Relaxed point defects in HgAl2TeSe3 (P1)

Each is one defect in a periodic cell, named by the atoms that it adds and removes. Nearby atoms may have rearranged, and its site needn't be the most stable one. Unless it was free, the lattice is the bulk crystal's, which may come from another functional.

Al in place of one Te atom (Al15Hg7Se21Te6, charge -3), relaxed in r2SCAN+rVV10:
49
Lattice="3.0064 8.836 5.5203 -8.8909 2.8453 5.61 -0.1784 -5.8047 10.9995" pbc="T T T"
Al -0.083 2.937 2.829
Se -1.529 1.469 4.106
Se 1.267 4.558 4.102
Al 0.113 0.24 5.28
Hg -3.016 3.015 5.671
Al 0.165 5.964 5.67
Te -1.165 -1.443 6.944
Se -4.558 1.278 7.054
Se 1.532 7.187 7.14
Te -1.235 4.391 7.247
Al -7.265 4.3 7.412
Al -2.973 -0.032 8.293
Al -2.982 5.915 8.439
Se -7.39 2.351 9.04
Se -4.328 -1.532 9.511
Se -1.655 1.549 9.529
Se 1.725 4.376 9.543
Se -4.378 4.333 9.572
Se -1.504 7.385 9.618
Se -4.239 9.997 9.684
Hg -6.808 -0.188 10.591
Al -3.03 -2.903 10.903
Hg -0.104 -0.132 11.034
Al -3.089 2.842 10.977
Hg 0.029 5.729 11.141
Al -2.825 8.749 11.066
Hg -0.07 -5.418 11.154
Hg -6.004 5.925 11.192
Te -4.586 1.295 12.414
Se -1.817 -1.552 12.483
Se -1.752 4.192 12.472
Te 1.536 1.425 12.623
Se -7.586 4.242 12.641
Te -4.151 7.239 12.731
Al -0.245 2.913 13.843
Al -6.09 2.791 13.904
Al -6.123 -3.069 13.971
Al -5.629 8.947 14.133
Se 1.135 4.521 14.892
Se -4.707 -1.397 15.009
Se -1.496 1.323 15.128
Se -4.723 4.395 15.1
Se -7.323 1.172 15.22
Hg -3.088 2.926 16.624
Al -5.942 5.801 16.653
Al -5.955 -0.265 16.759
Se -4.666 1.344 18.065
Te -1.33 4.405 18.12
Se -4.719 7.006 18.294

Al in place of one Te atom (Al15Hg7Se21Te6, charge +2, atomic moments summing to 0.5 μB), loosely relaxed in r2SCAN+rVV10:
49
Lattice="3.0064 8.836 5.5203 -8.8909 2.8453 5.61 -0.1784 -5.8047 10.9995" pbc="T T T"
Hg 0.362 1.26 0.849
Al -0.337 2.898 2.839
Se -1.491 1.098 3.937
Se 1.244 4.313 3.912
Al 0.029 -0.048 5.444
Al 0.171 5.933 5.438
Hg -2.412 2.689 5.743
Al -5.994 3.102 5.928
Se 1.589 7.296 6.745
Se -4.578 1.296 6.881
Se 1.216 1.364 6.973
Te -1.413 -1.462 7.121
Te -1.168 4.487 7.222
Al -3.102 5.802 8.412
Al -3.066 0.027 8.506
Se -4.526 -1.544 9.523
Se -7.586 1.54 9.468
Se -4.431 4.16 9.543
Se 1.542 4.381 9.518
Se -1.668 7.393 9.496
Se -1.682 1.597 9.616
Se -4.299 10.477 9.964
Al -3.132 -2.874 10.955
Al -2.968 8.677 10.994
Hg -6.077 0.031 11.087
Al -3.015 2.951 11.098
Hg -6.009 5.738 11.116
Hg -0.107 5.823 11.11
Hg -0.123 0.071 11.243
Se -1.928 -1.492 12.541
Se -7.727 -1.537 12.559
Se -1.717 4.312 12.601
Te 1.643 1.551 12.731
Te -4.278 7.209 12.677
Te -4.388 1.417 12.756
Al -6.212 -2.917 13.737
Al -6.044 8.808 13.842
Al -6.18 2.914 13.949
Al -0.14 3.054 13.955
Se -1.498 1.374 15.035
Se -4.755 4.458 15.114
Se -4.748 -1.542 15.234
Se -7.521 1.28 15.185
Se 1.273 4.57 15.179
Al -5.939 0.141 16.491
Hg -3.131 2.89 16.543
Al -5.998 5.9 16.584
Se -4.816 1.358 18.147
Te -1.454 4.398 18.147

Al in place of one Te atom (Al15Hg7Se21Te6, charge +4, atomic moments summing to 0.6 μB), loosely relaxed in r2SCAN+rVV10:
49
Lattice="3.0064 8.836 5.5203 -8.8909 2.8453 5.61 -0.1784 -5.8047 10.9995" pbc="T T T"
Al -0.273 -0.086 2.366
Al -0.391 3.402 3.121
Se -1.299 1.375 4.008
Se 1.439 4.519 4.008
Al 0.062 5.907 5.429
Al 0.091 0.021 5.577
Hg -3.367 3.053 6.027
Te -1.342 -1.528 7.099
Te -1.223 4.341 7.11
Se -4.723 1.228 7.169
Se 1.166 7.008 7.319
Al -3.067 -0.03 8.4
Al -2.985 5.866 8.361
Se -4.363 4.222 9.449
Se -4.424 -1.7 9.481
Se -7.696 1.528 9.475
Se -1.641 1.562 9.475
Se -1.628 7.448 9.545
Se 1.503 4.147 9.638
Se -4.216 10.232 9.654
Al -2.899 2.993 10.931
Al -3.002 -2.933 10.96
Hg 0.075 0.225 10.977
Hg -0.083 5.855 11.034
Hg -5.853 5.664 11.109
Al -2.916 8.774 11.056
Hg -5.65 -0.321 11.328
Se -1.67 -1.459 12.327
Se -1.658 4.313 12.509
Se -7.608 -1.557 12.566
Te -4.272 1.561 12.642
Se -7.613 4.332 12.603
Te 1.746 1.452 12.722
Te -4.243 7.226 12.684
Al -6.066 -2.896 13.829
Al -0.082 3.007 13.774
Al -6.073 3.009 13.872
Al -6.049 8.502 14.033
Se 1.344 4.637 14.932
Se -4.516 -1.406 14.97
Se -7.36 1.319 15.029
Se -1.442 1.454 15.03
Se -4.605 4.511 15.058
Al -5.487 0.412 16.093
Hg -8.832 -2.687 16.532
Hg -3.054 3.005 16.579
Al -5.857 5.81 16.635
Se -4.729 1.389 18.064
Te -1.294 4.391 18.171

Al in place of one Te atom (Al15Hg7Se21Te6, charge -2, atomic moments summing to 0.4 μB), loosely relaxed in r2SCAN+rVV10:
49
Lattice="3.0064 8.836 5.5203 -8.8909 2.8453 5.61 -0.1784 -5.8047 10.9995" pbc="T T T"
Al 0.078 2.723 2.826
Se 1.259 4.528 4.043
Se -1.475 1.329 4.097
Al -0.002 0.071 5.453
Al 0.062 5.933 5.542
Hg -3.016 2.948 5.568
Hg -8.608 3.292 5.896
Se -4.62 1.309 7.036
Se 1.353 7.293 6.966
Te -1.278 -1.502 7.128
Te -1.295 4.382 7.184
Al -6.92 4.175 7.54
Al -3.081 -0.001 8.335
Al -3.053 5.902 8.381
Se -4.403 -1.592 9.537
Se -7.557 1.671 9.463
Se 1.626 4.412 9.517
Se -1.695 1.533 9.553
Se -4.433 4.305 9.567
Se -1.611 7.408 9.581
Se -4.284 10.106 9.573
Al -2.984 -2.919 10.939
Hg -6.134 -0.04 11.018
Al -3.017 2.944 10.976
Al -2.911 8.838 11
Hg -0.092 -0.121 11.066
Hg -0.035 5.867 11.111
Hg -6.047 5.918 11.168
Se -1.686 -1.675 12.517
Se -1.714 4.288 12.485
Se -7.653 -1.671 12.556
Te -4.341 1.408 12.619
Te 1.568 1.508 12.574
Se -7.584 4.199 12.615
Te -4.234 7.323 12.701
Al -0.202 2.981 13.84
Al -6.116 -2.979 13.885
Al -6.1 2.837 13.944
Al -6.009 8.888 13.856
Se -4.701 -1.363 14.971
Se -1.526 1.37 15.03
Se 1.21 4.506 14.967
Se -4.7 4.445 15.066
Se -7.343 1.203 15.177
Hg -3.084 2.926 16.63
Al -5.942 5.858 16.553
Al -6.002 -0.248 16.718
Se -4.706 1.373 18.023
Te -1.338 4.425 18.122

Al in place of one Hg atom (Al15Hg6Se21Te7, charge +1), relaxed in r2SCAN+rVV10:
49
Lattice="3.0064 8.836 5.5203 -8.8909 2.8453 5.61 -0.1784 -5.8047 10.9995" pbc="T T T"
Al -0.097 2.914 2.852
Se 1.37 4.455 3.969
Se -1.399 1.302 4.052
Al 0.11 5.891 5.427
Al 0.032 0.02 5.492
Hg -2.942 2.889 5.625
Se 1.559 7.308 6.839
Te -1.318 -1.507 7.145
Se -4.602 1.328 7.067
Te -7.324 4.218 7.076
Te -1.218 4.431 7.152
Al -3.079 -0.006 8.375
Al -3.048 5.868 8.383
Se -1.676 1.568 9.531
Se 1.561 4.393 9.488
Se -4.372 -1.668 9.555
Se -7.545 1.516 9.604
Se -4.357 4.24 9.566
Se -1.673 7.463 9.552
Se -4.378 10.25 9.734
Hg -0.114 0.001 11.039
Al -2.947 2.955 11.027
Al -3.013 -2.929 11.069
Hg -5.961 -0.08 11.107
Hg -5.942 5.77 11.144
Hg -0.058 5.916 11.075
Al -2.907 8.82 11.103
Al -5.906 11.594 11.102
Se -7.674 -1.586 12.541
Se -1.755 -1.539 12.54
Se -1.644 4.311 12.545
Te 1.627 1.498 12.58
Se -7.601 4.248 12.603
Te -4.293 1.441 12.683
Te -4.21 7.255 12.718
Al -0.141 2.95 13.829
Al -6.163 -2.871 13.875
Al -6.079 2.924 13.904
Al -5.921 8.799 13.949
Se -1.496 1.39 15.042
Se -4.713 -1.38 15.066
Se -7.411 1.308 15.09
Se -4.667 4.485 15.07
Se 1.342 4.394 15.174
Al -6.022 -0.006 16.517
Al -5.944 5.896 16.536
Hg -3.137 2.921 16.611
Se -4.779 1.341 18.066
Te -1.421 4.394 18.207

One Hg vacancy (Al28Hg13Se42Te14, charge -2), relaxed in r2SCAN+rVV10:
97
Lattice="9.0295 8.8583 -5.5609 -5.9538 5.8295 11.1058 14.6958 -2.7288 5.357" pbc="T T T"
Se 7.537 7.351 -4.209
Al 8.856 5.999 -2.839
Se 7.596 4.352 -1.574
Se 10.307 7.516 -1.609
Se 16.237 7.564 -1.622
Se 7.665 10.211 -1.547
Al 8.968 3.047 -0.122
Hg 11.86 5.991 -0.079
Hg 17.867 6.008 -0.105
Al 9.043 8.896 -0.114
Al 2.996 2.901 0.014
Hg 5.972 5.844 0.008
Hg 6.095 11.733 0.034
Te 1.478 1.347 1.336
Se 16.181 4.473 1.347
Se 10.269 4.382 1.393
Se 10.33 10.241 1.415
Te 7.621 1.529 1.539
Te 13.563 1.581 1.511
Se 4.325 4.315 1.464
Te 13.612 7.447 1.506
Te 19.532 7.556 1.452
Se 4.408 10.193 1.486
Te 7.695 7.382 1.553
Al 0.002 2.896 2.726
Al 11.782 3.078 2.724
Al 17.705 3.169 2.676
Al 11.842 8.933 2.741
Al 17.753 9.01 2.686
Al 5.838 3.007 2.77
Al 5.928 8.87 2.792
Se 19.12 4.727 3.842
Se 4.505 1.381 3.94
Se 10.461 1.469 3.908
Se 16.395 1.564 3.866
Se 13.192 4.629 3.903
Se 10.511 7.328 3.936
Se 16.421 7.407 3.883
Se 13.249 10.484 3.924
Se 13.193 -1.318 4.023
Se 1.349 4.494 3.972
Se 7.258 4.557 3.95
Se 4.603 7.264 3.995
Se 7.329 10.427 3.965
Se 4.625 13.25 4.173
Al 11.91 0.138 5.31
Al 17.836 6.109 5.32
Al 5.919 0.109 5.397
Hg 14.763 3.02 5.441
Al 5.994 5.954 5.434
Al 11.919 6.029 5.375
Al 6.018 11.858 5.411
Hg 2.919 2.954 5.486
Hg 8.874 3 5.456
Al 0.094 5.869 5.483
Hg 8.9 8.902 5.49
Hg 14.875 8.984 5.486
Hg 3.015 8.849 5.569
Se 7.202 1.461 6.916
Se 13.091 1.534 6.885
Se 7.282 7.299 6.95
Se 13.202 7.378 6.886
Te 10.564 4.519 7.036
Te 16.474 4.595 6.964
Se 1.379 7.231 6.995
Se 7.356 13.135 6.977
Te 4.644 4.435 7.087
Te 4.741 10.319 7.121
Te 10.646 10.357 7.066
Te 16.57 10.463 7.063
Te -1.258 4.396 7.166
Al 14.715 6.074 8.229
Al 2.878 5.923 8.331
Al 8.796 5.999 8.285
Al 8.873 11.847 8.299
Al -3.055 5.824 8.477
Se 10.13 1.698 9.439
Se 13.388 4.463 9.414
Se 16.103 7.628 9.403
Se 13.481 10.312 9.431
Se 1.556 4.327 9.542
Se 7.472 4.39 9.479
Se 4.292 7.472 9.51
Se 10.208 7.543 9.464
Se 7.548 10.244 9.51
Se -1.627 7.444 9.563
Al 8.874 3.09 10.935
Al 14.918 9.094 10.934
Al 2.964 3.027 10.976
Hg 11.807 5.99 11.033
Al 8.944 8.938 10.954
Hg -0.097 5.887 11.09
Hg 5.871 5.927 11.067
Se 10.163 4.428 12.443
Se 4.243 4.36 12.497
Te 13.528 7.532 12.532
Al 5.8 3.138 13.902
